Relaxed structures: F-43m SiC(110) on R-3m RbHoO2(10-14)

6 cells of SiC(110) on 3 of RbHoO2(10-14), with [001] along [3-2-1-1]; the film is strained by +2.1% and −4.1% in the plane and +1.2% along its normal. The learned potential PET-MAD placed the film on the substrate, for up to three pairs of terminations. DFT then relaxed up to 6 Å on each side of the interface, with the rest of the substrate held and the rest of the film rigid, and the same atoms of each slab alone.

The interface (72 C, 24 Ho, 48 O, 24 Rb and 72 Si atoms), relaxed in r2SCAN+rVV10:
240
Lattice="3.4455 7.5995 0 -6.891 7.5995 0 0 0 51.2" pbc="T T F"
Rb -1.715 4.194 6.531
Rb 1.731 4.194 6.531
Rb -1.715 11.794 6.531
O -3.449 6.557 6.826
O -0.004 6.556 6.826
O -3.449 14.156 6.826
Ho -5.17 7.948 7.091
Ho -1.725 7.948 7.091
Ho 1.721 7.948 7.091
O -0.002 1.918 7.198
O -3.448 9.517 7.198
O -0.002 9.517 7.198
O -5.17 8.127 9.271
O -1.724 8.127 9.271
O 1.721 8.127 9.271
Ho -0.001 2.07 9.478
Rb -3.443 5.758 9.48
Rb 0.003 5.758 9.48
Ho -3.447 9.67 9.478
Ho -0.001 9.67 9.478
Rb -3.443 13.357 9.48
O -1.724 3.526 9.763
O -5.17 11.125 9.763
O -1.724 11.125 9.763
O 0 2.098 11.82
O -3.446 9.698 11.82
O 0 9.698 11.82
Ho -1.723 3.588 12.072
Rb -5.168 7.388 12.072
Rb -1.723 7.388 12.072
Rb 1.723 7.388 12.072
Ho -5.168 11.188 12.072
Ho -1.723 11.188 12.072
O -3.446 5.078 12.324
O 0 5.078 12.324
O -3.446 12.678 12.324
O -1.723 3.661 14.362
O -5.168 11.26 14.362
O -1.723 11.26 14.362
Rb 0 1.351 14.614
Ho -3.446 5.151 14.614
Ho 0 5.151 14.614
Rb -3.446 8.95 14.614
Rb 0 8.95 14.614
Ho -3.446 12.75 14.614
O -5.168 6.641 14.866
O -1.723 6.641 14.866
O 1.723 6.641 14.866
O -3.446 5.223 16.904
O 0 5.223 16.904
O -3.446 12.822 16.904
Rb -1.723 2.913 17.156
Ho -5.168 6.713 17.156
Ho -1.723 6.713 17.156
Ho 1.723 6.713 17.156
Rb -5.168 10.512 17.156
Rb -1.723 10.512 17.156
O 0 0.603 17.408
O -3.446 8.203 17.408
O 0 8.203 17.408
O -5.168 6.785 19.447
O -1.723 6.785 19.447
O 1.723 6.785 19.447
Ho 0 0.675 19.699
Rb -3.446 4.475 19.699
Rb 0 4.475 19.699
Ho -3.446 8.275 19.699
Ho 0 8.275 19.699
Rb -3.446 12.075 19.699
O -1.723 2.165 19.951
O -5.168 9.765 19.951
O -1.723 9.765 19.951
O 0.038 0.766 21.977
O -0.025 8.344 21.978
O -3.445 8.354 21.987
Ho -1.722 2.211 22.239
Rb -1.726 6.082 22.234
Rb 1.767 6.054 22.216
Ho -5.147 9.831 22.23
Ho -1.724 9.856 22.267
Rb -5.191 6.099 22.416
O -0.032 3.728 22.542
O -3.408 11.345 22.552
O 0.002 11.361 22.632
O -1.721 2.189 24.4
O -5.114 9.912 24.518
O -1.779 9.913 24.51
O 1.716 5.145 24.676
Ho 0.08 3.684 24.753
Rb 0.095 7.506 24.842
Ho -3.539 11.374 24.847
Rb -3.4 7.607 24.935
Ho 0.017 11.075 24.927
Rb 0.067 0.182 25.248
O -4.69 5.306 25.659
O -1.588 4.552 25.963
Si -1.311 12.524 27.311
Si -1.817 3.812 27.446
C -0.713 2.293 27.485
C -1.896 7.403 27.526
C -4.74 8.628 27.516
C -0.195 11.051 27.479
C -3.161 12.288 27.459
C 0.911 6.08 27.555
Si 1.031 2.398 27.812
Si 2.671 6.083 27.816
Si -0.159 7.461 27.905
Si -2.986 8.768 27.859
C -4.248 6.011 28.933
Si -1.18 1.325 29.013
C -1.368 4.788 29.028
Si -2.396 6.341 29.003
Si -5.212 7.596 29.019
Si -0.604 10.211 29.034
C 1.532 3.546 29.134
Si 0.47 5.091 29.072
C 3.256 7.317 29.053
C 0.41 8.638 29.136
C -2.467 9.904 29.149
Si -3.509 11.44 29.082
C -0.773 2.252 30.628
Si -1.787 3.844 30.616
C -1.939 7.303 30.622
C -4.799 8.563 30.629
C -0.197 11.134 30.631
C -3.071 12.402 30.64
Si -1.206 12.711 30.586
Si 1.081 2.554 30.678
C 0.938 6.049 30.652
Si 2.803 6.373 30.663
Si -0.066 7.634 30.682
Si -2.936 8.891 30.682
C 1.53 3.524 32.207
C -1.348 4.785 32.189
Si 0.509 5.102 32.203
C -4.222 6.053 32.176
Si -2.362 6.365 32.191
C 3.243 7.333 32.201
Si -5.228 7.632 32.195
C 0.37 8.601 32.21
Si 2.232 8.915 32.191
C -2.494 9.863 32.208
Si -0.633 10.19 32.188
Si -3.5 11.446 32.196
C -0.775 2.257 33.754
Si 1.086 2.573 33.754
Si -1.786 3.84 33.754
C 0.948 6.057 33.754
Si 2.808 6.373 33.754
C -1.924 7.324 33.754
Si -0.063 7.639 33.754
C -4.795 8.59 33.754
Si -2.934 8.906 33.754
C -0.201 11.123 33.754
C -3.072 12.39 33.754
Si -1.211 12.706 33.754
C 1.522 3.524 35.311
C -1.349 4.79 35.311
Si 0.511 5.106 35.311
C -4.221 6.057 35.311
Si -2.36 6.373 35.311
C 3.245 7.324 35.311
Si -5.231 7.639 35.311
C 0.373 8.59 35.311
Si 2.234 8.906 35.311
C -2.498 9.857 35.311
Si -0.637 10.173 35.311
Si -3.508 11.439 35.311
C -0.775 2.257 36.868
Si 1.086 2.573 36.869
Si -1.786 3.84 36.869
C 0.948 6.057 36.868
Si 2.808 6.373 36.869
C -1.924 7.324 36.868
Si -0.063 7.639 36.869
C -4.795 8.59 36.868
Si -2.934 8.906 36.869
C -0.201 11.123 36.868
C -3.072 12.39 36.868
Si -1.211 12.706 36.869
C 1.522 3.524 38.426
C -1.349 4.79 38.426
Si 0.511 5.106 38.426
C -4.221 6.057 38.426
Si -2.36 6.373 38.426
C 3.245 7.324 38.426
Si -5.231 7.639 38.426
C 0.373 8.59 38.426
Si 2.234 8.906 38.426
C -2.498 9.857 38.426
Si -0.637 10.173 38.426
Si -3.508 11.439 38.426
C -0.774 2.262 39.977
Si 1.087 2.575 39.982
Si -1.785 3.842 39.982
C 0.949 6.061 39.977
Si 2.809 6.375 39.982
C -1.922 7.328 39.977
Si -0.062 7.642 39.982
C -4.793 8.595 39.977
Si -2.933 8.908 39.982
C -0.2 11.128 39.977
C -3.071 12.394 39.977
Si -1.21 12.708 39.982
C 1.52 3.523 41.541
C -1.351 4.789 41.541
Si 0.51 5.106 41.516
C -4.222 6.056 41.541
Si -2.361 6.372 41.516
C 3.243 7.322 41.541
Si -5.232 7.639 41.516
C 0.372 8.589 41.541
Si 2.233 8.905 41.516
C -2.5 9.856 41.541
Si -0.638 10.172 41.516
Si -3.51 11.438 41.516
C -0.765 2.281 43.097
Si 1.089 2.578 43.135
Si -1.783 3.845 43.135
C 0.958 6.08 43.097
Si 2.811 6.378 43.135
C -1.913 7.347 43.097
Si -0.06 7.644 43.135
C -4.784 8.614 43.097
Si -2.931 8.911 43.135
C -0.19 11.147 43.097
C -3.062 12.413 43.097
Si -1.208 12.711 43.135
Si 0.42 4.909 44.417
Si -2.451 6.176 44.417
Si -5.322 7.442 44.417
Si 2.143 8.709 44.417
Si -0.729 9.975 44.417
Si -3.6 11.242 44.417
C 1.538 3.556 44.649
C -1.333 4.823 44.649
C -4.204 6.09 44.649
C 3.261 7.356 44.649
C 0.39 8.623 44.649
C -2.482 9.889 44.649

The strained slab of F-43m SiC(110) alone (72 C and 72 Si atoms), relaxed in r2SCAN+rVV10:
144
Lattice="3.4455 7.5995 0 -6.891 7.5995 0 0 0 30.24" pbc="T T F"
C -0.755 2.296 6.54
C 0.967 6.096 6.54
C -1.904 7.362 6.54
C -4.775 8.629 6.54
C -0.181 11.162 6.54
C -3.052 12.429 6.54
Si 1.01 2.407 6.774
Si -1.861 3.673 6.774
Si 2.733 6.206 6.774
Si -0.138 7.473 6.774
Si -3.009 8.74 6.774
Si -1.287 12.539 6.774
Si -1.199 1.33 8.063
C 1.541 3.564 8.104
C -1.33 4.831 8.104
Si 0.524 5.13 8.063
C -4.201 6.097 8.104
Si -2.348 6.397 8.063
C 3.264 7.364 8.104
Si -5.219 7.663 8.063
C 0.393 8.63 8.105
C -2.478 9.897 8.104
Si -0.625 10.196 8.063
Si -3.496 11.463 8.063
C -0.768 2.274 9.666
Si 1.094 2.591 9.685
Si -1.777 3.858 9.685
C 0.955 6.073 9.665
Si 2.817 6.391 9.685
C -1.917 7.34 9.666
Si -0.054 7.657 9.685
C -4.788 8.606 9.666
Si -2.926 8.924 9.685
C -0.194 11.139 9.666
C -3.065 12.406 9.666
Si -1.203 12.724 9.685
Si -1.2 1.333 11.224
C 1.533 3.55 11.23
C -1.338 4.817 11.23
Si 0.523 5.133 11.224
C -4.209 6.083 11.23
Si -2.348 6.399 11.224
C 3.256 7.35 11.23
Si -5.219 7.665 11.224
C 0.385 8.617 11.23
C -2.487 9.883 11.23
Si -0.626 10.199 11.224
Si -3.496 11.466 11.224
C -0.765 2.281 12.784
Si 1.096 2.596 12.784
Si -1.776 3.863 12.784
Si -4.647 5.13 12.784
C 0.957 6.08 12.784
Si 2.818 6.396 12.784
C -1.914 7.347 12.784
Si -0.053 7.663 12.784
C -4.785 8.614 12.784
Si -2.924 8.929 12.784
C -0.191 11.147 12.784
C -3.062 12.413 12.784
Si -1.201 1.33 14.342
C 1.532 3.547 14.342
C -1.34 4.814 14.342
Si 0.521 5.13 14.342
C -4.211 6.08 14.342
Si -2.35 6.396 14.342
C 3.255 7.347 14.342
Si -5.221 7.663 14.342
C 0.383 8.614 14.342
C -2.488 9.88 14.342
Si -0.627 10.196 14.342
Si -3.498 11.462 14.342
C -0.765 2.281 15.899
Si 1.096 2.596 15.899
Si -1.776 3.863 15.899
Si -4.647 5.13 15.899
C 0.957 6.08 15.899
Si 2.818 6.396 15.899
C -1.914 7.347 15.899
Si -0.053 7.663 15.899
C -4.785 8.614 15.899
Si -2.924 8.929 15.899
C -0.191 11.147 15.899
C -3.062 12.413 15.899
Si -1.201 1.33 17.456
C 1.532 3.547 17.456
C -1.34 4.814 17.456
Si 0.521 5.13 17.456
C -4.211 6.08 17.456
Si -2.35 6.396 17.456
C 3.255 7.347 17.456
Si -5.221 7.663 17.456
C 0.383 8.614 17.456
C -2.488 9.88 17.456
Si -0.627 10.196 17.456
Si -3.498 11.462 17.456
C -0.764 2.285 19.007
Si 1.097 2.599 19.013
Si -1.775 3.865 19.013
Si -4.646 5.132 19.013
C 0.959 6.085 19.007
Si 2.819 6.398 19.013
C -1.912 7.351 19.007
Si -0.052 7.665 19.013
C -4.784 8.618 19.007
Si -2.923 8.931 19.013
C -0.19 11.151 19.007
C -3.061 12.417 19.007
Si -1.203 1.329 20.547
Si 0.52 5.129 20.547
Si -2.351 6.395 20.547
Si -5.222 7.662 20.547
Si -0.628 10.195 20.547
Si -3.5 11.462 20.547
C 1.53 3.546 20.571
C -1.341 4.812 20.571
C -4.213 6.079 20.571
C 3.253 7.346 20.571
C 0.381 8.612 20.571
C -2.49 9.879 20.571
C -0.755 2.304 22.127
C 0.968 6.104 22.127
C -1.903 7.37 22.127
C -4.774 8.637 22.127
C -0.18 11.17 22.127
C -3.052 12.437 22.127
Si 1.098 2.601 22.165
Si -1.773 3.868 22.165
Si -4.644 5.134 22.165
Si 2.821 6.401 22.165
Si -0.05 7.668 22.165
Si -2.921 8.934 22.165
Si 0.43 4.932 23.447
Si -2.441 6.199 23.447
Si -5.313 7.465 23.447
Si 2.153 8.732 23.447
Si -0.719 9.998 23.447
Si -3.59 11.265 23.447
C 1.548 3.58 23.679
C -1.323 4.846 23.679
C -4.194 6.113 23.679
C 3.271 7.379 23.679
C 0.399 8.646 23.679
C -2.472 9.912 23.679
